Relaxed structures: Ba2MgAs2

In Ba2MgAs2, one As atom in 12 was replaced by C, Se or Te. All runs used one cell of 30 atoms, in which the atoms and the lattice relaxed.

Ba2MgAs2 (Ibam), relaxed in r2SCAN:
{"group": "Ibam", "cell": {"a": 7.177, "b": 13.466, "c": 6.654}, "sites": [["As", "8j", 0.2109, 0.3908, 0.5], ["Ba", "8j", 0.1769, 0.1429, 0.5], ["Mg", "4b", 0, 0.5, 0.25]]}

Ba2MgAs2 (started in Ibam), relaxed in PBEsol (doubtful: it relaxed to a cell whose proportions differ from the given one's by over 8%):
{"group": "C2/c", "cell": {"a": 9.684, "b": 13.296, "c": 6.574, "beta": 132.75}, "sites": [["As", "8f", 0.2141, 0.1102, 0.7141], ["Ba", "8f", 0.1766, 0.3576, 0.6766], ["Mg", "4e", 0, 0, 0.75]]}

C substituting for As in Ba2MgAs2 (Ibam), 1 in 12, spin-polarized, relaxed in r2SCAN:
30
Lattice="3.6516 -6.67 -3.2999 -3.5184 -6.6082 3.3186 -7.1332 0.0887 -13.1973" pbc="T T T"
Mg -3.313 -6.379 -14.685
As -4.98 -8.005 -13.193
Ba -5.911 -4.669 -13.199
Mg -3.413 -6.465 -11.645
Ba -8.258 -4.648 -9.953
Ba -5.68 -8.85 -9.933
As -2.075 -8.111 -9.905
As -4.952 -5.054 -9.945
Ba -4.867 -1.772 -9.893
C -5.496 -11.943 -9.803
As -9.071 -7.936 -9.841
Mg -3.565 -6.58 -8.261
Ba -4.725 -11.337 -6.562
Ba -1.18 -8.506 -6.602
As -5.069 -8.043 -6.617
As -1.945 -5.191 -6.604
Ba -6.106 -4.8 -6.598
Ba -2.374 -1.92 -6.61
Mg -3.538 -6.581 -4.971
Ba -2.15 -11.338 -3.278
As -1.99 -8.04 -3.3
As -5.069 -5.155 -3.314
Ba -1.177 -4.704 -3.314
As -1.509 -1.416 -3.275
Ba 1.393 -8.475 -3.229
As 2.233 -5.135 -3.222
Mg -3.531 -6.615 -1.659
Ba -1.153 -8.46 0.032
As -2.039 -5.122 0.001
Mg -3.493 -6.592 1.698

C substituting for As in Ba2MgAs2 (Ibam), 1 in 12, spin-polarized, relaxed in PBEsol (doubtful: it relaxed to a cell whose proportions differ from the given one's by over 8%):
30
Lattice="3.6373 -6.5818 -3.2548 -3.4785 -6.5131 3.2866 -7.0621 0.1153 -13.025" pbc="T T T"
Mg -3.242 -6.236 -14.479
As -4.937 -7.869 -13.021
Ba -5.84 -4.576 -13.031
Mg -3.366 -6.353 -11.484
Ba -5.605 -8.757 -9.792
As -2.045 -8.018 -9.766
As -4.903 -4.933 -9.805
Ba -8.154 -4.548 -9.832
Ba -4.819 -1.704 -9.755
As -8.949 -7.798 -9.693
C -5.378 -11.757 -9.626
Mg -3.523 -6.473 -8.141
Ba -4.649 -11.178 -6.474
Ba -1.151 -8.378 -6.512
As -5.032 -7.94 -6.52
As -1.869 -5.107 -6.514
Ba -6.077 -4.745 -6.505
Ba -2.367 -1.89 -6.527
Mg -3.493 -6.478 -4.903
As -1.926 -7.93 -3.253
As -5.037 -5.065 -3.267
Ba -1.138 -4.638 -3.27
Ba -2.098 -11.179 -3.227
Ba 1.4 -8.343 -3.185
As 2.218 -5.041 -3.178
As -1.52 -1.402 -3.236
Mg -3.488 -6.52 -1.637
Ba -1.119 -8.32 0.041
As -1.993 -5.025 0.005
Mg -3.45 -6.494 1.686

Se substituting for As in Ba2MgAs2 (Ibam), 1 in 12, relaxed in r2SCAN:
30
Lattice="3.5901 -6.7335 -3.3244 -3.5797 -6.728 3.3246 -7.152 0.0057 -13.2789" pbc="T T T"
Mg -3.597 -6.786 -14.981
As -5.047 -8.194 -13.276
Ba -5.931 -4.808 -13.3
Mg -3.6 -6.774 -11.582
Se -5.635 -11.995 -9.951
As -2.05 -8.195 -9.983
As -5.061 -5.246 -9.99
Ba -8.425 -4.795 -10.018
Ba -5.903 -8.629 -9.937
As -9.196 -8.187 -9.927
Ba -4.848 -1.964 -9.948
Mg -3.565 -6.738 -8.306
As -5.099 -8.201 -6.663
Ba -4.82 -11.528 -6.567
Ba -1.249 -8.645 -6.645
As -2.081 -5.244 -6.646
Ba -5.825 -4.8 -6.629
Ba -2.295 -1.906 -6.63
Mg -3.571 -6.743 -4.98
Ba 1.239 -8.655 -3.351
Ba -2.289 -11.537 -3.303
As -2.077 -8.206 -3.317
As -5.082 -5.241 -3.33
As 2.137 -5.226 -3.289
Ba -1.262 -4.806 -3.335
As -1.494 -1.472 -3.31
Mg -3.579 -6.714 -1.66
Ba -1.263 -8.625 -0.01
As -2.079 -5.239 0.011
Mg -3.577 -6.738 1.671

Se substituting for As in Ba2MgAs2 (Ibam), 1 in 12, relaxed in PBEsol (doubtful: it relaxed to a cell whose proportions differ from the given one's by over 8%):
30
Lattice="3.5574 -6.6487 -3.2832 -3.5432 -6.6412 3.2834 -7.0809 0.0079 -13.112" pbc="T T T"
Mg -3.555 -6.695 -14.787
As -5.02 -8.106 -13.11
Ba -5.872 -4.752 -13.133
Mg -3.559 -6.683 -11.441
As -2.006 -8.107 -9.857
As -5.03 -5.162 -9.864
Ba -8.339 -4.739 -9.889
Se -5.551 -11.823 -9.825
Ba -5.84 -8.52 -9.816
As -9.082 -8.096 -9.801
Ba -4.797 -1.928 -9.823
Mg -3.529 -6.652 -8.201
Ba -1.231 -8.527 -6.561
As -5.069 -8.111 -6.578
As -2.037 -5.159 -6.562
Ba -4.768 -11.387 -6.486
Ba -5.774 -4.747 -6.546
Ba -2.274 -1.876 -6.546
Mg -3.534 -6.656 -4.918
Ba -2.264 -11.397 -3.261
Ba 1.229 -8.537 -3.307
As -2.034 -8.118 -3.274
As -5.053 -5.155 -3.29
Ba -1.242 -4.753 -3.292
As -1.499 -1.471 -3.271
As 2.102 -5.139 -3.249
Mg -3.543 -6.626 -1.64
Ba -1.248 -8.505 -0.01
As -2.04 -5.153 0.011
Mg -3.541 -6.653 1.651

Te substituting for As in Ba2MgAs2 (Ibam), 1 in 12, relaxed in r2SCAN:
30
Lattice="3.5714 -6.7554 -3.3454 -3.6192 -6.7792 3.3418 -7.1768 -0.0292 -13.3595" pbc="T T T"
Mg -3.701 -6.911 -15.133
Ba -5.959 -4.887 -13.394
As -5.109 -8.269 -13.349
Mg -3.667 -6.881 -11.602
Ba -8.497 -4.846 -10.133
Te -5.682 -11.993 -10.028
Ba -6.026 -8.557 -9.964
As -9.299 -8.31 -10.011
As -2.041 -8.217 -10.027
As -5.109 -5.297 -10.035
Ba -4.87 -2.018 -10.012
Mg -3.588 -6.796 -8.35
Ba -1.287 -8.7 -6.685
As -5.135 -8.249 -6.695
As -2.121 -5.284 -6.672
Ba -5.748 -4.788 -6.661
Ba -2.283 -1.906 -6.671
Ba -4.865 -11.598 -6.564
Mg -3.604 -6.807 -5.001
Ba 1.188 -8.725 -3.407
Ba -1.312 -4.849 -3.358
Ba -2.347 -11.619 -3.324
As -2.118 -8.277 -3.337
As -5.097 -5.286 -3.337
As 2.073 -5.285 -3.343
As -1.503 -1.495 -3.344
Mg -3.611 -6.776 -1.668
Ba -1.311 -8.715 -0.013
As -2.112 -5.307 0.003
Mg -3.629 -6.811 1.664

Te substituting for As in Ba2MgAs2 (Ibam), 1 in 12, relaxed in PBEsol (doubtful: it relaxed to a cell whose proportions differ from the given one's by over 8%):
30
Lattice="3.5375 -6.6707 -3.303 -3.5832 -6.6932 3.2992 -7.1056 -0.0281 -13.188" pbc="T T T"
Mg -3.66 -6.822 -14.93
As -5.086 -8.185 -13.175
Ba -5.898 -4.831 -13.221
Mg -3.626 -6.793 -11.459
Ba -8.411 -4.793 -10
Te -5.611 -11.823 -9.899
As -9.189 -8.223 -9.881
As -1.992 -8.127 -9.9
As -5.077 -5.21 -9.907
Ba -4.814 -1.979 -9.883
Ba -5.969 -8.443 -9.842
Mg -3.552 -6.713 -8.245
Ba -1.267 -8.583 -6.597
As -5.107 -8.159 -6.611
As -2.083 -5.198 -6.586
Ba -5.695 -4.734 -6.577
Ba -2.258 -1.878 -6.584
Ba -4.816 -11.458 -6.481
Mg -3.568 -6.722 -4.938
Ba 1.179 -8.609 -3.36
Ba -2.326 -11.482 -3.282
As -2.078 -8.192 -3.293
As -5.067 -5.201 -3.296
As 2.038 -5.198 -3.299
Ba -1.294 -4.797 -3.313
As -1.507 -1.496 -3.303
Mg -3.576 -6.688 -1.647
Ba -1.298 -8.597 -0.014
As -2.07 -5.223 0.003
Mg -3.594 -6.724 1.644
